Relaxed surfaces of C9Be19B2 (P63mc)

Miller indices refer to the conventional cell with roughly a = 3.1 Å, c = 50.4 Å. A slab's termination, or an adsorbate's site, needn't be the most stable one. Unless it was free, the lattice is the bulk crystal's, which may come from another functional.

A (0001) slab (4 B, 38 Be and 18 C atoms), relaxed in PBEsol with the first 48 atoms held:
60
Lattice="3.0444 0 0 -1.5222 2.6366 0 0 0 62.479" pbc="T T F"
Be 1.522 0.879 11.939
C 0 1.758 12.587
Be 0 0 13.206
Be 0 1.758 14.451
C 0 0 15.07
Be 1.522 0.879 15.694
Be 0 0 16.939
C 1.522 0.879 17.56
Be 0 1.758 18.182
Be 1.522 0.879 19.427
C 0 1.758 20.05
Be 0 0 20.67
Be 0 1.758 21.915
C 0 0 22.54
Be 1.522 0.879 23.158
Be 0 0 24.402
C 1.522 0.879 25.031
Be 0 1.758 25.645
Be 1.522 0.879 26.89
C 0 1.758 27.522
Be 0 0 28.132
Be 0 1.758 29.378
C 0 0 30.011
Be 1.522 0.879 30.622
Be 0 0 31.857
C 1.522 0.879 32.494
Be 0 1.758 33.133
B 1.522 0.879 34.227
B 0 1.758 34.966
Be 1.522 0.879 35.936
Be 0 1.758 37.086
C 1.522 0.879 37.734
Be 0 0 38.353
Be 1.522 0.879 39.598
C 0 0 40.217
Be 0 1.758 40.841
Be 0 0 42.086
C 0 1.758 42.707
Be 1.522 0.879 43.329
Be 0 1.758 44.574
C 1.522 0.879 45.197
Be 0 0 45.817
Be 1.522 0.879 47.062
C 0 0 47.687
Be 0 1.758 48.305
Be 0 0 49.549
C 0 1.758 50.178
Be 1.522 0.879 50.792
Be 0 0 6.819
C 0 1.758 7.296
Be 1.522 0.879 7.956
B 0 1.758 9.09
B 1.522 0.879 9.806
Be 0 1.758 10.79
Be 0 1.758 52.044
C 1.522 0.879 52.666
Be 0 0 53.278
Be 1.522 0.879 54.557
C 0 0 55.188
Be 0 1.758 55.657

A (0001) slab (4 B, 38 Be and 18 C atoms), relaxed in PBEsol with the first 48 atoms held:
60
Lattice="3.0444 0 0 -1.5222 2.6366 0 0 0 62.4686" pbc="T T F"
B 0 1.758 11.559
B 1.522 0.879 12.298
Be 0 1.758 13.268
Be 1.522 0.879 14.418
C 0 1.758 15.067
Be 0 0 15.685
Be 0 1.758 16.93
C 0 0 17.549
Be 1.522 0.879 18.173
Be 0 0 19.418
C 1.522 0.879 20.039
Be 0 1.758 20.662
Be 1.522 0.879 21.906
C 0 1.758 22.529
Be 0 0 23.15
Be 0 1.758 24.394
C 0 0 25.02
Be 1.522 0.879 25.637
Be 0 0 26.882
C 1.522 0.879 27.51
Be 0 1.758 28.124
Be 1.522 0.879 29.369
C 0 1.758 30.001
Be 0 0 30.612
Be 0 1.758 31.857
C 0 0 32.491
Be 1.522 0.879 33.101
Be 0 0 34.336
C 1.522 0.879 34.973
Be 0 1.758 35.612
B 1.522 0.879 36.706
B 0 1.758 37.445
Be 1.522 0.879 38.415
Be 0 1.758 39.565
C 1.522 0.879 40.214
Be 0 0 40.832
Be 1.522 0.879 42.077
C 0 0 42.696
Be 0 1.758 43.32
Be 0 0 44.565
C 0 1.758 45.186
Be 1.522 0.879 45.809
Be 0 1.758 47.053
C 1.522 0.879 47.676
Be 0 0 48.297
Be 1.522 0.879 49.541
C 0 0 50.167
Be 0 1.758 50.784
Be 1.522 0.879 6.835
C 0 0 7.302
Be 0 1.758 7.931
Be 0 0 9.199
C 0 1.758 9.816
Be 1.522 0.879 10.468
Be 0 0 52.034
C 0 1.758 52.657
Be 1.522 0.879 53.268
Be 0 1.758 54.548
C 1.522 0.879 55.179
Be 0 0 55.648
